Relaxed structures from a DFT study of interstitial Li at the intrinsic stacking fault on (111) in Si (Fd-3m)

They can include metastable forms, forms that only their symmetry keeps from distorting, and reference structures, such as a clean host or a free molecule. Many lattices were held, and may come from another functional. Learned potentials proposed many of the starting structures, and made any amorphous part.

A periodic cell with the fault and a point defect at one site (1 Li and 192 Si atoms, charge +1), relaxed in r2SCAN:
193
Lattice="11.54 -6.6626 0 0 13.3252 0 0 0 25.1684" pbc="T T T"
Si 5.774 -3.335 2.331
Si 9.62 -3.334 2.33
Si 0.004 -0.003 2.33
Si 3.85 -0.003 2.329
Si 7.698 -0.003 2.331
Si 1.928 3.329 2.33
Si 5.774 3.328 2.331
Si 9.621 3.329 2.331
Si 0.004 6.659 2.329
Si 3.85 6.659 2.331
Si 7.698 6.66 2.329
Si 1.928 9.991 2.331
Si 7.698 -4.445 3.114
Si 1.927 -1.112 3.114
Si 5.773 -1.113 3.111
Si 9.622 -1.114 3.114
Si 0.004 2.218 3.11
Si 3.85 2.218 3.114
Si 7.698 2.218 3.113
Si 1.927 5.549 3.114
Si 5.775 5.55 3.111
Si 9.621 5.55 3.114
Si 0.004 8.88 3.111
Si 3.851 8.88 3.113
Si 1.929 -1.113 5.469
Si 5.77 -1.111 5.465
Si 9.621 -1.112 5.47
Si 0.004 2.218 5.466
Si 3.851 2.217 5.47
Si 7.697 2.218 5.467
Si 9.619 5.549 5.47
Si 1.927 5.551 5.47
Si 5.778 5.552 5.465
Si 0.004 8.876 5.465
Si 3.851 8.88 5.467
Si 7.696 8.879 5.47
Si 7.695 -2.222 6.242
Si 3.854 4.441 6.242
Si 0.004 11.098 6.241
Si 9.624 -5.553 6.251
Si 1.924 1.11 6.251
Si 5.775 1.108 6.252
Si 9.62 1.108 6.252
Si 0.004 4.436 6.252
Si 7.697 4.438 6.252
Si 1.928 7.771 6.252
Si 5.773 7.771 6.252
Si 3.851 11.101 6.252
Si 7.658 -2.202 8.593
Si 1.933 1.103 8.608
Si 5.771 1.11 8.604
Si 9.619 1.103 8.604
Si 0.004 4.445 8.609
Si 7.701 4.439 8.604
Si 3.888 4.46 8.593
Si 1.929 7.765 8.604
Si 5.777 7.773 8.605
Si 9.614 7.766 8.609
Si 0.004 11.056 8.592
Si 3.846 11.102 8.604
Si 9.573 -3.307 9.382
Si 3.855 -0.006 9.404
Si 7.693 0.007 9.403
Si 5.785 3.326 9.403
Si 9.614 3.319 9.403
Si 1.975 3.355 9.382
Si 0.004 6.664 9.404
Si 3.855 6.669 9.403
Si 7.693 6.657 9.404
Si 1.934 9.982 9.403
Si 5.763 9.989 9.403
Si 0.004 13.266 9.381
Li 0.001 2.215 10.586
Si 9.573 -3.307 11.794
Si 3.855 -0.006 11.772
Si 7.693 0.007 11.773
Si 5.785 3.326 11.773
Si 9.614 3.319 11.773
Si 1.975 3.355 11.794
Si 0.004 6.664 11.772
Si 3.855 6.669 11.773
Si 7.693 6.657 11.772
Si 1.935 9.982 11.773
Si 5.763 9.989 11.773
Si 0.004 13.266 11.794
Si 7.659 -2.202 12.587
Si 1.933 1.103 12.57
Si 5.771 1.11 12.575
Si 9.619 1.103 12.575
Si 0.004 4.445 12.57
Si 7.702 4.439 12.575
Si 3.889 4.46 12.587
Si 1.929 7.765 12.575
Si 5.777 7.773 12.575
Si 9.615 7.766 12.57
Si 0.004 11.056 12.587
Si 3.846 11.101 12.575
Si 9.624 -5.554 14.945
Si 1.926 1.108 14.945
Si 5.774 1.108 14.946
Si 9.621 1.106 14.946
Si 0.005 4.436 14.945
Si 7.699 4.438 14.946
Si 1.929 7.768 14.946
Si 5.775 7.771 14.946
Si 3.85 11.1 14.946
Si 7.694 -2.222 14.956
Si 3.855 4.44 14.956
Si 0.005 11.096 14.956
Si 9.621 -3.334 15.732
Si 0.005 -0.004 15.732
Si 3.852 -0.004 15.73
Si 7.697 0 15.737
Si 1.929 3.328 15.732
Si 5.778 3.327 15.737
Si 9.619 3.325 15.737
Si 0.005 6.659 15.731
Si 3.853 6.663 15.737
Si 7.699 6.659 15.73
Si 1.931 9.988 15.737
Si 5.772 9.99 15.737
Si 9.621 -3.335 18.087
Si 0.005 -0.004 18.087
Si 3.85 -0.003 18.085
Si 7.697 -0.003 18.089
Si 1.928 3.328 18.087
Si 5.776 3.328 18.09
Si 9.621 3.327 18.089
Si 0.005 6.657 18.085
Si 3.852 6.66 18.089
Si 7.7 6.66 18.085
Si 1.928 9.989 18.089
Si 5.774 9.99 18.09
Si 7.698 -4.445 18.869
Si 1.928 -1.114 18.869
Si 5.773 -1.113 18.869
Si 9.621 -1.114 18.869
Si 0.005 2.218 18.868
Si 3.852 2.217 18.869
Si 7.698 2.217 18.872
Si 1.928 5.549 18.869
Si 5.776 5.55 18.869
Si 9.621 5.548 18.869
Si 0.005 8.878 18.869
Si 3.851 8.88 18.872
Si 7.698 -4.445 21.224
Si 1.927 -1.114 21.224
Si 5.774 -1.113 21.224
Si 9.621 -1.114 21.224
Si 0.004 2.218 21.223
Si 3.851 2.218 21.224
Si 7.698 2.218 21.226
Si 1.928 5.549 21.224
Si 5.775 5.549 21.224
Si 9.621 5.549 21.224
Si 0.004 8.879 21.224
Si 3.851 8.88 21.227
Si 9.621 -5.555 22.006
Si 3.851 -2.224 22.007
Si 7.697 -2.224 22.006
Si 1.928 1.107 22.006
Si 5.774 1.107 22.008
Si 9.621 1.107 22.007
Si 0.004 4.438 22.006
Si 3.852 4.439 22.006
Si 7.698 4.439 22.007
Si 1.928 7.77 22.007
Si 5.775 7.77 22.008
Si 0.005 11.101 22.006
Si 9.621 -5.555 24.361
Si 3.851 -2.224 24.362
Si 7.697 -2.224 24.361
Si 1.927 1.108 24.361
Si 5.774 1.107 24.362
Si 9.621 1.107 24.362
Si 0.004 4.438 24.361
Si 3.851 4.439 24.361
Si 7.697 4.439 24.362
Si 1.927 7.77 24.362
Si 5.774 7.77 24.362
Si 0.004 11.101 24.361
Si 5.775 -3.334 25.144
Si 9.621 -3.334 25.143
Si 0.004 -0.003 25.143
Si 3.85 -0.003 25.143
Si 7.698 -0.003 25.144
Si 1.928 3.329 25.143
Si 5.774 3.328 25.144
Si 9.621 3.329 25.144
Si 0.004 6.659 25.143
Si 3.85 6.659 25.144
Si 7.698 6.66 25.143
Si 1.927 9.991 25.144

A periodic cell with the fault and a point defect at one site (1 Li and 192 Si atoms, charge +1), relaxed in r2SCAN:
193
Lattice="11.54 -6.6626 0 0 13.3252 0 0 0 25.1684" pbc="T T T"
Li 3.847 2.212 0.767
Si 9.614 -3.33 2.337
Si 3.846 -0.018 2.347
Si 7.697 -0.003 2.337
Si 11.537 0 2.337
Si 1.909 3.339 2.347
Si 5.783 3.339 2.347
Si 9.619 3.333 2.337
Si 3.846 6.667 2.337
Si 7.696 6.663 2.337
Si 11.536 6.66 2.337
Si 1.923 9.99 2.337
Si 5.769 9.991 2.337
Si 7.693 -4.442 3.126
Si 11.531 -4.448 3.126
Si 5.78 -1.115 3.126
Si 9.618 -1.112 3.127
Si 7.701 2.214 3.126
Si 1.925 5.562 3.126
Si 5.768 5.562 3.126
Si 9.615 5.551 3.127
Si 0 8.883 3.126
Si 3.846 8.885 3.127
Si 1.913 12.21 3.126
Si 3.846 2.22 3.205
Si 7.693 -4.442 5.48
Si 11.537 -4.439 5.482
Si 5.769 -1.114 5.482
Si 9.615 -1.11 5.481
Si 3.846 2.221 5.545
Si 7.695 2.223 5.482
Si 1.919 5.553 5.482
Si 5.773 5.553 5.482
Si 9.617 5.553 5.481
Si 0 8.884 5.48
Si 3.846 8.882 5.481
Si 1.924 12.211 5.482
Si 9.615 -5.552 6.265
Si 7.694 -2.222 6.265
Si 11.538 -2.22 6.266
Si 1.91 1.103 6.274
Si 5.783 1.103 6.274
Si 9.618 1.11 6.265
Si 7.695 4.443 6.266
Si 11.539 4.441 6.265
Si 3.846 4.457 6.274
Si 1.923 7.775 6.265
Si 5.77 7.775 6.265
Si 3.846 11.102 6.266
Si 9.616 -5.552 8.618
Si 3.846 -2.222 8.619
Si 7.693 -2.221 8.618
Si 11.539 -2.22 8.619
Si 1.921 1.109 8.626
Si 5.772 1.109 8.627
Si 9.616 1.111 8.618
Si 3.846 4.445 8.626
Si 7.694 4.442 8.619
Si 1.923 7.773 8.618
Si 5.77 7.773 8.618
Si 0 11.104 8.618
Si 5.77 -3.331 9.405
Si 9.616 -3.331 9.405
Si 3.846 -0.001 9.407
Si 7.696 -0.001 9.408
Si 1.922 3.333 9.407
Si 5.771 3.333 9.406
Si 9.617 3.332 9.405
Si 0 6.663 9.405
Si 3.846 6.666 9.408
Si 7.693 6.663 9.405
Si 11.537 6.661 9.408
Si 1.923 9.994 9.405
Si 5.77 -3.331 11.776
Si 9.617 -3.331 11.776
Si -0.001 0 11.778
Si 3.847 0 11.778
Si 7.694 0 11.779
Si 1.923 3.332 11.778
Si 5.77 3.332 11.777
Si 9.617 3.332 11.776
Si 0 6.663 11.776
Si 3.847 6.664 11.779
Si 7.693 6.663 11.776
Si 1.923 9.995 11.776
Si 9.616 -5.551 12.567
Si 3.846 -2.221 12.566
Si 7.693 -2.221 12.567
Si 1.923 1.111 12.566
Si 5.77 1.111 12.566
Si 9.617 1.111 12.567
Si -0.001 4.443 12.566
Si 3.847 4.443 12.566
Si 7.694 4.443 12.566
Si 1.923 7.774 12.567
Si 5.77 7.774 12.567
Si 0 11.104 12.567
Si 9.616 -5.552 14.938
Si 3.847 -2.221 14.937
Si 7.694 -2.221 14.938
Si 1.923 1.111 14.937
Si 5.77 1.111 14.937
Si 9.617 1.111 14.938
Si 0 4.443 14.937
Si 3.847 4.442 14.937
Si 7.694 4.442 14.937
Si 1.923 7.774 14.938
Si 5.77 7.774 14.938
Si 0 11.105 14.938
Si 5.77 -3.33 15.724
Si 9.617 -3.331 15.724
Si 0 0.001 15.722
Si 3.847 0.001 15.723
Si 7.693 0.001 15.722
Si 1.923 3.332 15.723
Si 5.77 3.332 15.723
Si 9.617 3.332 15.724
Si 0.001 6.663 15.724
Si 3.847 6.663 15.722
Si 7.693 6.663 15.724
Si 1.923 9.995 15.724
Si 5.77 -3.331 18.077
Si 9.616 -3.331 18.077
Si 0 0 18.075
Si 3.846 0 18.076
Si 7.692 0.001 18.075
Si 1.923 3.332 18.076
Si 5.77 3.332 18.076
Si 9.617 3.331 18.077
Si 0 6.663 18.077
Si 3.846 6.662 18.074
Si 7.693 6.663 18.077
Si 1.923 9.994 18.077
Si 7.693 -4.441 18.859
Si 1.923 -1.11 18.858
Si 5.77 -1.11 18.858
Si 9.615 -1.109 18.856
Si 0 2.221 18.858
Si 3.847 2.221 18.855
Si 7.693 2.221 18.858
Si 1.924 5.552 18.858
Si 5.769 5.552 18.858
Si 9.618 5.553 18.856
Si 0 8.884 18.859
Si 3.847 8.882 18.856
Si 7.693 -4.442 21.214
Si 11.537 -4.443 21.213
Si 5.772 -1.113 21.213
Si 9.611 -1.108 21.209
Si 3.846 2.221 21.21
Si 7.695 2.219 21.213
Si 1.923 5.555 21.213
Si 5.77 5.555 21.213
Si 9.621 5.555 21.209
Si 0 8.883 21.214
Si 3.846 8.877 21.209
Si 1.92 12.213 21.213
Si 9.615 -5.552 21.999
Si 7.694 -2.222 21.999
Si 11.536 -2.219 21.984
Si 1.925 1.111 21.992
Si 5.768 1.111 21.992
Si 9.618 1.111 21.999
Si 3.846 4.44 21.992
Si 7.697 4.443 21.984
Si 1.922 7.774 21.999
Si 5.771 7.774 21.999
Si -0.001 11.103 21.999
Si 3.846 11.1 21.984
Si 11.489 -2.193 24.336
Si 1.911 1.102 24.348
Si 5.782 1.102 24.347
Si 3.846 4.455 24.348
Si 7.744 4.47 24.336
Si 3.846 11.042 24.335
Si 9.619 -5.549 24.353
Si 7.688 -2.221 24.353
Si 9.613 1.114 24.353
Si 1.921 7.767 24.353
Si 5.772 7.767 24.353
Si 0.005 11.104 24.353
Si 3.847 -0.079 25.12
Si 1.858 3.368 25.121
Si 5.835 3.368 25.121
Si 9.602 -3.335 25.151
Si 7.699 -0.005 25.153
Si 11.535 0.012 25.151
Si 9.63 3.328 25.152
Si 3.846 6.669 25.153
Si 7.698 6.675 25.151
Si 11.533 6.658 25.153
Si 1.913 9.982 25.151
Si 5.779 9.982 25.151

A periodic cell with the fault and a point defect at one site (1 Li and 192 Si atoms, charge +1), relaxed in r2SCAN:
193
Lattice="11.54 -6.6626 0 0 13.3252 0 0 0 25.1684" pbc="T T T"
Li 1.934 1.117 1.543
Si 9.615 -3.325 2.325
Si 7.712 0.006 2.327
Si 11.535 0.014 2.327
Si 5.781 3.338 2.325
Si 9.617 3.321 2.327
Si 3.861 6.677 2.327
Si 7.684 6.668 2.327
Si 1.928 9.989 2.325
Si 5.779 9.983 2.327
Si 3.918 -0.036 2.359
Si 1.928 3.411 2.359
Si 11.48 6.628 2.358
Si 7.701 -4.443 3.125
Si 11.532 -4.431 3.131
Si 5.827 -1.137 3.143
Si 9.627 -1.108 3.125
Si 3.864 2.231 3.132
Si 7.695 2.22 3.125
Si 9.571 5.526 3.142
Si 1.928 5.616 3.143
Si 5.77 5.554 3.125
Si 0.003 8.891 3.125
Si 3.853 8.892 3.125
Si 1.929 12.203 3.131
Si 7.697 -4.439 5.479
Si 1.928 -1.106 5.487
Si 5.778 -1.11 5.495
Si 9.621 -1.106 5.479
Si 0.006 2.223 5.487
Si 3.85 2.223 5.487
Si 7.699 2.224 5.479
Si 1.928 5.559 5.495
Si 5.775 5.556 5.479
Si 9.618 5.553 5.494
Si 0.004 8.886 5.479
Si 3.852 8.885 5.479
Si 9.619 -5.548 6.265
Si 3.852 -2.221 6.265
Si 7.703 -2.221 6.269
Si 1.928 1.113 6.268
Si 5.778 1.115 6.265
Si 9.621 1.114 6.264
Si 0.002 4.447 6.265
Si 3.854 4.447 6.265
Si 7.693 4.442 6.269
Si 1.928 7.782 6.269
Si 5.775 7.776 6.264
Si 0.004 11.104 6.265
Si 9.621 -5.549 8.619
Si 3.85 -2.218 8.619
Si 7.699 -2.219 8.621
Si 1.927 1.113 8.621
Si 5.774 1.114 8.619
Si 9.621 1.113 8.617
Si 0.004 4.444 8.619
Si 3.851 4.444 8.619
Si 7.696 4.444 8.621
Si 1.927 7.777 8.621
Si 5.774 7.776 8.617
Si 0.004 11.107 8.619
Si 5.774 -3.329 9.404
Si 9.622 -3.329 9.406
Si 0.004 0.003 9.405
Si 3.852 0.003 9.405
Si 7.698 0.003 9.404
Si 1.928 3.335 9.405
Si 5.774 3.334 9.406
Si 9.621 3.334 9.404
Si 0.004 6.666 9.404
Si 3.851 6.666 9.404
Si 7.697 6.666 9.404
Si 1.928 9.998 9.406
Si 5.774 -3.328 11.775
Si 9.621 -3.328 11.777
Si 0.004 0.003 11.776
Si 3.851 0.003 11.776
Si 7.698 0.003 11.775
Si 1.928 3.334 11.776
Si 5.774 3.334 11.777
Si 9.621 3.334 11.775
Si 0.004 6.665 11.775
Si 3.851 6.665 11.775
Si 7.698 6.666 11.775
Si 1.928 9.997 11.777
Si 9.621 -5.55 12.565
Si 3.851 -2.218 12.565
Si 7.697 -2.218 12.564
Si 1.927 1.113 12.565
Si 5.774 1.113 12.565
Si 9.621 1.113 12.565
Si 0.004 4.445 12.565
Si 3.851 4.445 12.566
Si 7.698 4.445 12.564
Si 1.927 7.775 12.565
Si 5.774 7.776 12.565
Si 0.004 11.107 12.565
Si 9.621 -5.549 14.936
Si 3.851 -2.218 14.937
Si 7.697 -2.217 14.936
Si 1.928 1.114 14.937
Si 5.775 1.114 14.937
Si 9.621 1.114 14.936
Si 0.004 4.445 14.937
Si 3.851 4.445 14.937
Si 7.698 4.445 14.936
Si 1.928 7.775 14.936
Si 5.774 7.776 14.936
Si 0.004 11.107 14.936
Si 5.775 -3.328 15.723
Si 9.62 -3.328 15.72
Si 0.004 0.003 15.722
Si 3.852 0.003 15.722
Si 7.698 0.003 15.723
Si 1.928 3.335 15.722
Si 5.776 3.335 15.721
Si 9.621 3.334 15.723
Si 0.005 6.666 15.723
Si 3.851 6.666 15.723
Si 7.698 6.666 15.723
Si 1.928 9.996 15.72
Si 5.775 -3.329 18.076
Si 9.618 -3.327 18.073
Si 0.003 0.002 18.074
Si 3.853 0.002 18.074
Si 7.698 0.003 18.076
Si 1.928 3.336 18.074
Si 5.777 3.336 18.073
Si 9.621 3.334 18.076
Si 0.004 6.666 18.076
Si 3.851 6.666 18.076
Si 7.697 6.666 18.076
Si 1.928 9.993 18.073
Si 1.928 -1.11 18.85
Si 0.002 2.225 18.85
Si 7.698 -4.439 18.858
Si 5.775 -1.108 18.858
Si 9.622 -1.107 18.858
Si 3.854 2.225 18.85
Si 7.698 2.224 18.858
Si 1.928 5.556 18.858
Si 5.774 5.555 18.858
Si 9.62 5.555 18.858
Si 0.004 8.887 18.858
Si 3.852 8.887 18.858
Si 7.696 -4.439 21.213
Si 11.531 -4.432 21.204
Si 5.776 -1.109 21.212
Si 9.62 -1.107 21.213
Si 3.864 2.231 21.204
Si 7.699 2.224 21.213
Si 1.928 5.557 21.212
Si 5.775 5.556 21.213
Si 9.619 5.554 21.212
Si 0.004 8.885 21.213
Si 3.851 8.885 21.213
Si 1.928 12.202 21.204
Si 1.928 1.113 21.934
Si 9.619 -5.552 21.997
Si 3.854 -2.219 21.997
Si 7.699 -2.219 21.998
Si 5.777 1.111 21.997
Si 9.621 1.113 21.998
Si 0.005 4.448 21.997
Si 3.85 4.448 21.997
Si 7.697 4.444 21.998
Si 1.928 7.777 21.998
Si 5.774 7.776 21.998
Si 0.001 11.106 21.997
Si 1.928 1.113 24.274
Si 9.613 -5.543 24.352
Si 7.696 -2.217 24.352
Si 11.535 -2.214 24.352
Si 5.783 1.12 24.352
Si 9.621 1.113 24.352
Si 3.861 4.448 24.352
Si 7.7 4.446 24.352
Si 1.928 7.774 24.352
Si 5.774 7.776 24.352
Si 0.006 11.097 24.352
Si 3.85 11.097 24.352
Si 5.777 -3.329 25.141
Si 9.617 -3.326 25.141
Si 3.866 -0.005 25.132
Si 7.7 0.001 25.141
Si 5.778 3.336 25.141
Si 9.619 3.333 25.141
Si 1.928 3.351 25.132
Si 0.005 6.668 25.141
Si 3.851 6.668 25.141
Si 7.696 6.664 25.141
Si 11.531 6.658 25.132
Si 1.928 9.992 25.141

A periodic cell with the fault and a point defect at one site (1 Li and 192 Si atoms, charge +1), relaxed in r2SCAN:
193
Lattice="11.54 -6.6626 0 0 13.3252 0 0 0 25.1684" pbc="T T T"
Si 5.769 -3.331 2.339
Si 9.616 -3.331 2.339
Si -0.001 0.001 2.338
Si 3.845 0 2.338
Si 7.691 0.001 2.338
Si 1.922 3.332 2.338
Si 5.769 3.332 2.338
Si 9.615 3.331 2.339
Si -0.001 6.663 2.339
Si 3.845 6.662 2.337
Si 7.691 6.663 2.339
Si 1.922 9.995 2.339
Si 7.692 -4.441 3.121
Si 1.922 -1.109 3.122
Si 5.769 -1.109 3.122
Si 9.615 -1.109 3.119
Si 0 2.221 3.122
Si 3.846 2.221 3.119
Si 7.691 2.221 3.122
Si 11.539 2.221 3.121
Si 1.923 5.552 3.122
Si 5.768 5.552 3.122
Si 9.616 5.553 3.119
Si 3.845 8.883 3.119
Si 7.692 -4.442 5.476
Si 11.538 -4.443 5.478
Si 5.77 -1.111 5.478
Si 9.611 -1.108 5.473
Si 3.845 2.221 5.474
Si 7.692 2.22 5.478
Si 11.538 2.221 5.476
Si 1.922 5.554 5.478
Si 5.768 5.554 5.478
Si 9.619 5.555 5.473
Si 3.845 8.879 5.473
Si 1.92 12.215 5.478
Si 11.536 -2.219 6.25
Si 7.695 4.444 6.25
Si 3.845 11.101 6.25
Si 9.614 -5.552 6.26
Si 7.692 -2.222 6.26
Si 1.925 1.113 6.26
Si 5.765 1.112 6.26
Si 9.616 1.111 6.26
Si 3.845 4.439 6.259
Si 11.538 4.441 6.26
Si 1.921 7.774 6.26
Si 5.769 7.774 6.26
Si 9.618 -5.55 8.613
Si 7.688 -2.221 8.612
Si 11.5 -2.199 8.601
Si 1.916 1.107 8.617
Si 5.775 1.107 8.617
Si 9.612 1.113 8.612
Si 3.846 4.449 8.617
Si 7.731 4.464 8.6
Si 1.92 7.769 8.612
Si 5.77 7.769 8.612
Si 0.003 11.105 8.613
Si 3.845 11.06 8.601
Si 9.605 -3.333 9.411
Si 3.846 -0.056 9.389
Si 7.696 -0.003 9.412
Si 11.534 0.01 9.411
Si 9.627 3.329 9.411
Si 1.875 3.359 9.39
Si 5.818 3.36 9.389
Si 3.845 6.668 9.412
Si 7.696 6.673 9.411
Si 11.535 6.66 9.412
Si 1.915 9.985 9.411
Si 5.775 9.985 9.411
Li 3.852 2.224 10.585
Si 9.605 -3.334 11.781
Si 3.846 -0.054 11.802
Si 7.697 -0.004 11.78
Si 11.535 0.01 11.781
Si 9.627 3.329 11.781
Si 1.876 3.359 11.802
Si 5.818 3.359 11.803
Si 3.846 6.668 11.78
Si 7.697 6.672 11.781
Si 11.536 6.66 11.781
Si 1.916 9.985 11.781
Si 5.776 9.985 11.781
Si 9.619 -5.55 12.583
Si 7.688 -2.221 12.583
Si 11.501 -2.2 12.595
Si 1.917 1.107 12.578
Si 5.776 1.107 12.578
Si 9.613 1.113 12.583
Si 3.846 4.449 12.578
Si 7.732 4.463 12.595
Si 1.92 7.768 12.583
Si 5.771 7.768 12.583
Si 0.003 11.104 12.583
Si 3.846 11.061 12.594
Si 9.617 -5.552 14.954
Si 7.692 -2.222 14.954
Si 11.536 -2.219 14.964
Si 1.926 1.111 14.953
Si 5.767 1.111 14.953
Si 9.616 1.111 14.954
Si 3.847 4.438 14.953
Si 7.697 4.443 14.964
Si 1.922 7.771 14.954
Si 5.771 7.771 14.954
Si 0.001 11.104 14.954
Si 3.846 11.099 14.963
Si 9.613 -3.333 15.745
Si 0 -0.001 15.739
Si 3.847 -0.001 15.74
Si 7.693 -0.001 15.738
Si 1.923 3.331 15.74
Si 5.771 3.331 15.74
Si 9.62 3.33 15.744
Si -0.001 6.665 15.744
Si 3.847 6.662 15.738
Si 7.694 6.665 15.744
Si 1.921 9.991 15.744
Si 5.772 9.991 15.744
Si 9.615 -3.332 18.097
Si 0.002 0.001 18.093
Si 3.847 -0.001 18.095
Si 7.691 0 18.093
Si 1.923 3.331 18.095
Si 5.77 3.331 18.095
Si 9.618 3.331 18.097
Si -0.001 6.663 18.097
Si 3.847 6.66 18.093
Si 7.694 6.663 18.097
Si 1.923 9.992 18.097
Si 5.77 9.992 18.097
Si 7.693 -4.442 18.88
Si 1.923 -1.111 18.877
Si 5.77 -1.111 18.877
Si 9.615 -1.11 18.877
Si 0 2.221 18.877
Si 3.847 2.22 18.876
Si 7.694 2.221 18.877
Si 1.923 5.552 18.877
Si 5.77 5.552 18.877
Si 9.618 5.553 18.877
Si 0 8.883 18.88
Si 3.847 8.881 18.877
Si 7.693 -4.442 21.234
Si 1.923 -1.111 21.232
Si 5.769 -1.11 21.232
Si 9.615 -1.11 21.232
Si 0 2.221 21.232
Si 3.846 2.221 21.232
Si 7.693 2.221 21.232
Si 1.923 5.552 21.232
Si 5.77 5.552 21.232
Si 9.618 5.553 21.232
Si 0 8.883 21.234
Si 3.847 8.882 21.232
Si 9.617 -5.552 22.016
Si 3.847 -2.222 22.014
Si 7.693 -2.221 22.015
Si 1.924 1.11 22.014
Si 5.77 1.111 22.014
Si 9.616 1.111 22.015
Si -0.001 4.442 22.014
Si 3.847 4.441 22.014
Si 7.694 4.442 22.014
Si 1.923 7.773 22.015
Si 5.77 7.772 22.015
Si 0 11.104 22.015
Si 9.616 -5.552 24.371
Si 3.846 -2.221 24.369
Si 7.693 -2.22 24.37
Si 1.923 1.111 24.369
Si 5.769 1.111 24.369
Si 9.616 1.111 24.37
Si -0.001 4.442 24.369
Si 3.846 4.442 24.369
Si 7.693 4.442 24.369
Si 1.923 7.773 24.37
Si 5.769 7.773 24.37
Si -0.001 11.105 24.37
Si 5.77 -3.331 25.152
Si 9.617 -3.331 25.153
Si 0 0.001 25.152
Si 3.846 0 25.151
Si 7.692 0.001 25.152
Si 1.923 3.332 25.151
Si 5.77 3.332 25.152
Si 9.616 3.332 25.152
Si 0 6.663 25.152
Si 3.846 6.662 25.151
Si 7.693 6.663 25.152
Si 1.923 9.995 25.152
